Relaxed crystal structures

Li2ScO2F (P-3m1), relaxed in r2SCAN:
{"group": "P-3m1", "cell": {"a": 3.057, "c": 7.127}, "sites": [["Sc", "1a", 0, 0, 0], ["O", "2d", "1/3", "2/3", 0.1593], ["Li", "2d", "1/3", "2/3", 0.6553], ["F", "1b", 0, 0, 0.5]]}

Li2ScO2F (Pmmn), relaxed in r2SCAN:
{"group": "Pmmn", "origin": 2, "cell": {"a": 3.065, "b": 4.118, "c": 9.092}, "sites": [["Sc", "2a", 0.25, 0.25, 0.1049], ["O", "2b", 0.25, 0.75, 0.0669], ["O", "2b", 0.25, 0.75, 0.7468], ["Li", "2a", 0.25, 0.25, 0.7169], ["Li", "2a", 0.25, 0.25, 0.4185], ["F", "2b", 0.25, 0.75, 0.4222]]}

Li2ZrO3 (Fddd), relaxed in r2SCAN:
{"group": "Fddd", "origin": 2, "cell": {"a": 6.041, "b": 18.099, "c": 8.889}, "sites": [["Zr", "16f", 0.125, 0.9537, 0.125], ["Li", "16f", 0.125, 0.4637, 0.125], ["Li", "8a", 0.125, 0.125, 0.125], ["Li", "8b", 0.125, 0.125, 0.625], ["O", "16g", 0.125, 0.125, 0.869], ["O", "32h", 0.1181, 0.962, 0.8899]]}

Li2ZrO3 (Cmcm), relaxed in r2SCAN:
{"group": "Cmcm", "cell": {"a": 4.191, "b": 13.48, "c": 4.225}, "sites": [["Zr", "4c", 0, 0.0979, 0.25], ["O", "4c", 0, 0.9254, 0.25], ["O", "4c", 0, 0.5918, 0.25], ["O", "4c", 0, 0.2418, 0.25], ["Li", "4c", 0, 0.396, 0.25], ["Li", "4c", 0, 0.7435, 0.25]]}
